Relaxed point defects in La2ZnO4 (P42/ncm)

Each is one defect in a periodic cell, named by the atoms that it adds and removes. Nearby atoms may have rearranged, and its site needn't be the most stable one. Unless it was free, the lattice is the bulk crystal's, which may come from another functional.

O in place of one Zn atom (La32O65Zn15, charge -2), loosely relaxed in r2SCAN:
112
Lattice="11.1907 0 0 0 11.1907 0 0 0 12.575" pbc="T T T"
O 1.435 4.183 0.009
Zn 2.898 2.807 0.121
O 7.023 1.383 0.202
O 7.001 6.968 0.246
Zn 11.189 5.544 0.268
O 1.407 6.949 0.328
O 1.648 1.351 0.512
O 9.567 1.522 0.833
La 11.114 8.668 1.65
La 0.182 2.72 1.669
La 2.973 5.596 1.726
La 5.561 8.41 1.723
La 3.019 11.026 1.662
La 5.656 2.883 1.757
La 8.387 5.532 1.773
La 8.287 10.96 1.804
O 3.173 3.201 2.293
O 10.861 5.179 2.308
O 5.411 5.383 2.29
O 3.174 8.604 2.3
O 8.543 8.577 2.293
O 5.457 10.822 2.3
O 8.042 3.272 2.418
O 10.759 10.767 2.535
O 2.681 0.268 3.938
O 0.436 2.489 3.97
O 2.608 5.882 3.997
O 8.084 5.961 4.039
O 0.353 8.059 3.966
O 5.828 8.117 4.032
O 7.969 0.258 4.056
O 5.675 2.427 4.056
La 2.86 2.689 4.528
La 0.121 5.626 4.49
La 2.798 8.31 4.547
La 5.562 0.011 4.562
La 0.163 0.097 4.591
La 8.209 2.705 4.583
La 5.649 5.701 4.569
La 8.271 8.317 4.567
O 9.792 4.193 5.849
O 9.794 9.769 5.95
O 4.212 4.185 6.022
Zn 0.027 8.369 6.067
O 4.184 9.767 6.053
O 9.801 1.391 6.24
Zn 0.013 2.806 6.228
O 1.415 4.205 6.233
O 6.994 4.18 6.245
Zn 8.404 5.589 6.22
Zn 8.386 11.184 6.212
Zn 2.808 5.592 6.286
O 4.214 6.977 6.31
O 9.809 6.995 6.28
O 1.416 9.776 6.254
O 4.202 1.367 6.405
Zn 5.591 2.773 6.364
Zn 5.595 8.386 6.413
O 6.993 9.781 6.352
Zn 2.809 11.167 6.48
O 1.427 1.409 6.597
O 1.422 7.011 6.574
O 7.004 6.978 6.619
O 7.01 1.395 6.656
La 11.106 11.078 7.948
La 2.856 2.89 8.004
La 8.501 2.873 8.008
La 5.537 5.513 8.03
La 11.123 5.565 7.955
La 8.536 8.454 8.011
La 2.826 8.44 8.057
La 5.553 11.093 8.062
O 10.911 3.163 8.442
O 8.673 5.296 8.537
O 5.342 3.085 8.586
O 3.071 5.321 8.565
O 5.293 8.638 8.588
O 10.942 8.639 8.645
O 3.019 10.852 8.644
O 8.73 10.858 8.587
O 0.241 0.447 10.077
O 6.038 0.261 10.243
O 0.245 5.737 10.22
O 2.48 2.6 10.254
O 8.246 2.582 10.28
O 5.893 5.881 10.262
O 2.481 7.991 10.288
O 8.163 8.055 10.25
La 0.093 2.905 10.724
La 5.696 2.691 10.846
La 2.671 5.593 10.841
La 8.388 5.628 10.828
La 5.699 8.319 10.828
La 8.557 0.016 10.872
La 2.436 0.137 10.945
La 0.045 8.267 10.917
O 10.268 1.244 12.143
O 4.222 4.201 12.232
O 4.208 9.788 12.199
O 9.83 4.119 12.318
O 9.769 9.696 12.301
Zn 5.645 11.175 12.315
Zn 5.607 5.599 12.42
Zn 2.795 8.372 12.44
O 4.295 1.404 12.492
Zn 8.365 2.824 12.482
O 6.999 4.216 12.456
O 9.795 6.901 12.537
O 4.214 6.999 12.545
Zn 8.397 8.333 12.516
O 1.412 9.745 12.542
O 6.978 9.739 12.542

La in place of one O atom (La33O63Zn16, charge +3), relaxed in r2SCAN:
112
Lattice="11.1907 0 0 0 11.1907 0 0 0 12.575" pbc="T T T"
Zn 8.427 2.797 0.004
O 6.909 9.929 0.034
O 1.475 4.17 0.066
O 6.923 7.094 0.075
Zn 11.181 11.189 0.073
O 1.338 6.993 0.178
O 9.888 1.442 0.289
O 1.97 1.215 0.567
O 6.807 1.633 0.58
La 8.379 11.081 1.625
La 11.087 3.056 1.699
La 8.511 5.828 1.717
La 10.984 8.235 1.7
La 5.526 8.34 1.731
La 2.89 5.658 1.753
La 4.154 1.444 1.905
La 6.131 3.628 1.903
La 2.345 10.309 1.892
O 10.867 5.536 2.202
O 8.628 8.447 2.18
O 8.61 3.38 2.315
O 11.107 10.655 2.264
O 5.466 5.843 2.351
O 3.067 8.151 2.367
O 4.997 10.593 2.454
O 3.483 3.495 2.583
O 2.51 0.548 3.767
O 5.957 2.224 3.803
O 8.262 0.026 3.906
O 0.122 2.738 3.947
O 8.208 6.002 4.047
O 0.159 8.032 4.016
O 6.046 8.289 4.05
O 2.316 5.75 4.06
La 11.164 0.098 4.533
La 11.15 5.647 4.531
La 8.406 8.402 4.518
La 8.427 2.696 4.564
La 2.59 2.996 4.643
La 5.8 10.989 4.601
La 5.728 5.916 4.679
La 2.662 8.085 4.688
Zn 2.806 0.056 5.861
Zn 5.59 2.734 5.857
O 4.22 4.205 5.988
O 4.175 9.79 5.986
O 9.818 9.811 6.023
O 6.984 4.145 6.103
O 9.761 4.191 6.051
O 1.406 9.838 6.077
O 9.79 1.4 6.155
O 4.185 1.409 6.27
Zn 8.365 5.596 6.277
O 4.181 6.997 6.283
Zn 0.007 8.409 6.285
Zn 8.418 -0.001 6.377
O 1.395 1.401 6.447
Zn 11.167 2.798 6.352
O 1.367 4.205 6.441
O 9.785 6.998 6.422
O 7.014 9.783 6.44
O 6.997 1.386 6.473
Zn 2.802 5.57 6.546
Zn 5.574 8.411 6.568
O 1.408 7.022 6.663
O 6.954 6.961 6.688
La 11.052 5.475 7.948
La 8.519 8.517 7.944
La 0.018 0.014 8.007
La 5.451 0.065 7.991
La 2.935 2.71 8.02
La 8.399 2.787 8.004
La 5.575 5.312 8.003
La 2.786 8.647 8
O 10.825 2.898 8.506
O 11.017 8.833 8.548
O 8.795 11.066 8.494
O 5.385 2.897 8.645
O 3.16 5.149 8.567
O 8.575 5.149 8.561
O 5.174 8.813 8.58
O 2.935 11.058 8.63
O 6.075 0.199 10.234
O 0.208 5.756 10.235
O 5.902 5.857 10.202
O 2.406 8.024 10.185
O 8.182 8.304 10.224
O 2.385 2.556 10.311
O 0.146 0.351 10.41
O 8.299 2.423 10.403
La 11.106 2.753 10.737
La 2.63 5.602 10.727
La 8.441 11.178 10.721
La 8.375 5.698 10.789
La 11.167 8.333 10.787
La 5.682 8.374 10.77
La 2.609 0.029 10.896
La 5.841 2.672 10.894
Zn 5.431 0.065 12.228
Zn 2.815 2.796 12.238
Zn 5.591 5.607 12.203
Zn 2.757 8.251 12.193
O 4.1 9.67 12.232
O 9.845 4.181 12.259
O 9.73 9.829 12.323
O 7.147 4.38 12.443
Zn 0.015 5.585 12.434
O 4.09 6.793 12.36
O 9.746 7.005 12.43
Zn 8.317 8.46 12.439
O 1.288 9.699 12.418
O 4.451 3.842 12.5

Zn in place of one O atom (La32O63Zn17, charge +2), relaxed in r2SCAN:
112
Lattice="11.1907 0 0 0 11.1907 0 0 0 12.575" pbc="T T T"
Zn 0.065 0.065 0.041
O 4.086 1.337 0.065
O 1.34 4.087 0.068
O 7.007 7.006 0.089
O 7.007 1.409 0.279
O 1.409 7.007 0.28
Zn 2.62 2.618 0.618
La 5.677 2.972 1.733
La 10.724 3.306 1.653
La 2.974 5.676 1.732
La 8.3 5.725 1.741
La 5.729 8.3 1.742
La 11.049 8.386 1.712
La 3.308 10.724 1.653
La 8.387 11.052 1.712
Zn 1.082 1.08 2.212
O 8.55 8.551 2.233
O 8.427 3.3 2.315
O 5.553 5.548 2.255
O 10.725 5.599 2.297
O 3.304 8.427 2.314
O 5.598 10.725 2.298
O 10.814 10.814 2.304
O 3.334 3.333 2.391
O 2.324 0.26 3.678
O 0.262 2.323 3.678
O 8.198 0.211 3.997
O 5.94 2.451 3.99
O 2.452 5.941 3.987
O 0.212 8.202 3.996
O 8.122 5.98 4.057
O 5.982 8.123 4.058
La 2.695 2.689 4.508
La 5.78 0.003 4.574
La 8.317 2.705 4.564
La 5.731 5.729 4.579
La 0.002 5.781 4.572
La 2.707 8.318 4.563
La 8.339 8.339 4.572
La 11.132 11.132 4.653
O 4.185 4.184 5.924
O 9.797 4.185 5.907
O 4.185 9.796 5.909
Zn 5.579 2.776 6.143
Zn 2.778 5.579 6.132
O 9.772 9.771 6.121
O 4.161 1.381 6.169
O 1.383 4.159 6.164
O 9.788 1.396 6.277
O 6.992 4.179 6.282
Zn 8.401 5.585 6.347
O 4.178 6.992 6.282
O 9.806 6.991 6.346
Zn 5.585 8.399 6.345
O 1.397 9.788 6.274
O 6.991 9.806 6.346
Zn 8.395 0.007 6.43
Zn 11.166 2.799 6.36
Zn 0.008 8.394 6.428
Zn 2.8 11.165 6.362
O 1.36 1.359 6.479
O 6.973 1.395 6.594
O 1.396 6.972 6.59
O 6.984 6.983 6.662
La 2.862 2.867 7.947
La 8.426 2.865 8.012
La 5.461 5.46 7.96
La 11.171 5.495 8.008
La 2.864 8.424 8.011
La 8.463 8.463 7.989
La 5.495 11.165 8.008
La 11.166 11.16 8.065
O 10.957 3.031 8.518
O 8.733 5.263 8.546
O 5.265 8.733 8.545
O 3.027 10.95 8.518
O 5.254 3.027 8.554
O 3.024 5.254 8.555
O 10.993 8.715 8.595
O 8.719 10.989 8.596
O 2.517 2.52 10.219
O 5.798 5.796 10.214
O 8.125 8.128 10.217
O 5.77 0.341 10.28
O 8.102 2.524 10.268
O 0.344 5.764 10.281
O 2.525 8.104 10.269
O 0.354 0.349 10.363
La 2.792 0.125 10.78
La 8.37 0.109 10.827
La 0.13 2.792 10.78
La 5.514 2.771 10.829
La 2.773 5.51 10.831
La 8.294 5.662 10.789
La 5.662 8.293 10.79
La 0.113 8.372 10.829
O 9.747 4.274 12.196
O 4.275 9.745 12.195
O 9.856 9.855 12.243
Zn 8.346 2.81 12.328
O 4.148 4.144 12.343
Zn 2.812 8.344 12.332
Zn 8.427 8.427 12.332
Zn 5.657 0.024 12.367
Zn 5.574 5.572 12.418
Zn 0.024 5.657 12.368
O 9.815 7.052 12.437
O 7.052 9.815 12.44
O 6.97 4.208 12.47
O 4.209 6.966 12.469
O 9.892 1.514 12.573
O 1.515 9.893 12.573
